Relaxed surfaces of B6P (R-3m)

Miller indices refer to the conventional cell with roughly a = 6.0 Å, c = 11.8 Å. A slab's termination, or an adsorbate's site, needn't be the most stable one. Unless it was free, the lattice is the bulk crystal's, which may come from another functional.

A (10-14) slab with N added as an adsorbate (36 B, 1 N and 6 P atoms), relaxed in RPBE with the first 21 atoms held:
43
Lattice="6.026 0 0 0 8.0147 0 0 0 20.3892" pbc="T T F"
B 3.013 0.974 5.743
P 3.013 7.152 5.889
B 1.65 1.997 5.955
B 4.376 1.997 5.955
B 2.143 3.596 6.103
B 3.883 3.596 6.103
B 0 6.066 6.114
P 0 1.401 6.638
B 0.97 4.754 6.602
B 5.056 4.754 6.602
B 1.46 6.518 6.858
B 4.566 6.518 6.858
B 3.013 2.197 7.019
B 0 7.534 7.08
B 0 4.336 8.076
B 1.439 5.388 8.256
B 4.587 5.388 8.256
B 0.96 7.101 8.54
B 5.066 7.101 8.54
B 3.013 1.626 8.631
P 0 2.476 8.656
B 2.063 0.199 9.31
B 3.963 0.199 9.31
P 3.013 4.823 9.257
B 0 5.75 9.268
B 1.572 1.9 9.631
B 4.454 1.9 9.63
B 3.013 2.945 9.808
B 3.013 7.714 10.765
B 0.001 5.733 10.949
B 1.558 0.709 10.986
B 4.468 0.709 10.986
B 2.107 2.447 11.287
B 3.919 2.447 11.287
P 3.013 5.856 11.318
B 3.013 1.095 11.787
P 6.025 7.895 11.776
B 1.351 5.332 12.092
B 4.676 5.333 12.091
B 1.189 3.579 12.18
B 4.838 3.58 12.18
B 0.001 6.197 12.601
N 0 3.244 12.749

A (10-14) slab with N added as an adsorbate (36 B, 1 N and 6 P atoms), relaxed in RPBE with the first 21 atoms held:
43
Lattice="6.026 0 0 0 8.0147 0 0 0 20.3892" pbc="T T F"
B 3.013 0.974 5.743
P 3.013 7.152 5.889
B 1.65 1.997 5.955
B 4.376 1.997 5.955
B 2.143 3.596 6.103
B 3.883 3.596 6.103
B 0 6.066 6.114
P 0 1.401 6.638
B 0.97 4.754 6.602
B 5.056 4.754 6.602
B 1.46 6.518 6.858
B 4.566 6.518 6.858
B 3.013 2.197 7.019
B 0 7.534 7.08
B 0 4.336 8.076
B 1.439 5.388 8.256
B 4.587 5.388 8.256
B 0.96 7.101 8.54
B 5.066 7.101 8.54
B 3.013 1.626 8.631
P 0 2.476 8.656
P 3.025 4.81 9.244
B 2.056 0.208 9.314
B 3.958 0.194 9.314
B 0.003 5.757 9.256
B 1.567 1.905 9.631
B 4.456 1.886 9.648
B 3.02 2.934 9.811
B 2.99 7.703 10.765
B 0.007 5.837 10.924
B 1.526 0.729 11.009
B 4.453 0.671 10.999
B 3.905 2.406 11.322
B 2.099 2.504 11.287
P 3.08 5.835 11.281
B 2.993 1.081 11.795
P 0.004 7.843 11.781
B 1.443 5.166 12.022
N 1.427 3.596 12.109
B 4.731 5.2 12.098
B 4.68 3.555 12.233
B 0.175 3.365 12.551
B 0.115 6.068 12.562

A (10-14) slab (36 B and 6 P atoms), relaxed in RPBE with the first 21 atoms held:
42
Lattice="6.026 0 0 0 8.0147 0 0 0 20.3892" pbc="T T F"
B 3.013 0.974 5.743
P 3.013 7.152 5.889
B 1.65 1.997 5.955
B 4.376 1.997 5.955
B 2.143 3.596 6.103
B 3.883 3.596 6.103
B 0 6.066 6.114
P 0 1.401 6.638
B 0.97 4.754 6.602
B 5.056 4.754 6.602
B 1.46 6.518 6.858
B 4.566 6.518 6.858
B 3.013 2.197 7.019
B 0 7.534 7.08
B 0 4.336 8.076
B 1.439 5.388 8.256
B 4.587 5.388 8.256
B 0.96 7.101 8.54
B 5.066 7.101 8.54
B 3.013 1.626 8.631
P 0 2.476 8.656
P 3.013 4.835 9.232
B 2.053 0.21 9.349
B 3.973 0.21 9.349
B 0 5.686 9.258
B 1.574 1.923 9.634
B 4.452 1.923 9.634
B 3.013 2.975 9.814
B 3.013 7.793 10.81
B 0 5.113 10.869
B 1.553 0.793 11.031
B 4.473 0.793 11.031
B 2.043 2.557 11.287
B 3.984 2.557 11.287
P 3.013 5.911 11.25
B 3.013 1.246 11.775
B 0.871 3.716 11.785
B 5.156 3.715 11.785
B 1.363 5.315 11.932
B 4.663 5.315 11.931
P 0 0.161 12.002
B 0 6.338 12.142
